Relaxed crystal structures

Ti3P (I-4), relaxed in r2SCAN+rVV10:
{"group": "I-4", "cell": {"a": 9.947, "c": 4.934}, "sites": [["Ti", "8g", 0.0815, 0.1089, 0.2306], ["Ti", "8g", 0.3612, 0.0282, 0.9777], ["Ti", "8g", 0.1808, 0.2169, 0.7506], ["P", "8g", 0.292, 0.0405, 0.4726]]}

Sc2PS (R-3m), relaxed in r2SCAN+rVV10:
{"group": "R-3m", "cell": {"a": 3.71, "c": 18.27}, "sites": [["Sc", "6c", 0, 0, 0.2532], ["P", "3a", 0, 0, 0], ["S", "3b", 0, 0, 0.5]]}

ScTiP2 (R-3m), relaxed in r2SCAN+rVV10:
{"group": "R-3m", "cell": {"a": 3.613, "c": 17.87}, "sites": [["P", "6c", 0, 0, 0.2452], ["Sc", "3a", 0, 0, 0], ["Ti", "3b", 0, 0, 0.5]]}

TiV4B4P3 (P-6m2), relaxed in r2SCAN+rVV10:
{"group": "P-6m2", "cell": {"a": 3.048, "c": 15.666}, "sites": [["Ti", "1a", 0, 0, 0], ["B", "2h", "1/3", "2/3", 0.1015], ["B", "2i", "2/3", "1/3", 0.1029], ["V", "2g", 0, 0, 0.1955], ["P", "2h", "1/3", "2/3", 0.2982], ["V", "2g", 0, 0, 0.3987], ["P", "1f", "2/3", "1/3", 0.5]]}

V7CrB8P4 (P-6m2), relaxed in r2SCAN+rVV10:
{"group": "P-6m2", "cell": {"a": 3.023, "c": 24.446}, "sites": [["Cr", "1a", 0, 0, 0], ["P", "2h", "1/3", "2/3", 0.0612], ["V", "2g", 0, 0, 0.1274], ["B", "2h", "1/3", "2/3", 0.1878], ["B", "2i", "2/3", "1/3", 0.1865], ["V", "2g", 0, 0, 0.2471], ["P", "2i", "2/3", "1/3", 0.3133], ["V", "2g", 0, 0, 0.3796], ["B", "2h", "1/3", "2/3", 0.4382], ["B", "2i", "2/3", "1/3", 0.4389], ["V", "1b", 0, 0, 0.5]]}

V5BeB3P3 (P3m1), relaxed in r2SCAN+rVV10:
{"group": "P3m1", "cell": {"a": 3.087, "c": 15.347}, "sites": [["V", "1a", 0, 0, 0], ["B", "1b", "1/3", "2/3", 0.0986], ["Be", "1c", "2/3", "1/3", 0.0991], ["V", "1a", 0, 0, 0.1944], ["P", "1b", "1/3", "2/3", 0.2973], ["V", "1a", 0, 0, 0.3998], ["P", "1c", "2/3", "1/3", 0.5022], ["V", "1a", 0, 0, 0.6046], ["P", "1b", "1/3", "2/3", 0.7063], ["V", "1a", 0, 0, 0.8109], ["B", "1b", "1/3", "2/3", 0.9053], ["B", "1c", "2/3", "1/3", 0.9043]]}

TiV4B4P3 (P3m1), relaxed in r2SCAN+rVV10:
{"group": "P3m1", "cell": {"a": 3.049, "c": 15.675}, "sites": [["Ti", "1a", 0, 0, 0], ["B", "1b", "1/3", "2/3", 0.1016], ["B", "1c", "2/3", "1/3", 0.1026], ["V", "1a", 0, 0, 0.1954], ["P", "1b", "1/3", "2/3", 0.2983], ["V", "1a", 0, 0, 0.399], ["P", "1b", "1/3", "2/3", 0.5001], ["V", "1a", 0, 0, 0.6014], ["P", "1c", "2/3", "1/3", 0.7021], ["V", "1a", 0, 0, 0.8046], ["B", "1b", "1/3", "2/3", 0.8973], ["B", "1c", "2/3", "1/3", 0.8985]]}

TiV4B4P3 (Amm2), relaxed in r2SCAN+rVV10:
{"group": "Amm2", "cell": {"a": 3.118, "b": 3.053, "c": 26.787}, "sites": [["V", "2a", 0, 0, 0], ["Ti", "2a", 0, 0, 0.5963], ["V", "2a", 0, 0, 0.1906], ["V", "2b", 0.5, 0, 0.2925], ["V", "2b", 0.5, 0, 0.8932], ["B", "2b", 0.5, 0, 0.5321], ["B", "2b", 0.5, 0, 0.0634], ["B", "2b", 0.5, 0, 0.1302], ["B", "2b", 0.5, 0, 0.6621], ["P", "2a", 0, 0, 0.7572], ["P", "2a", 0, 0, 0.3587], ["P", "2b", 0.5, 0, 0.4587]]}
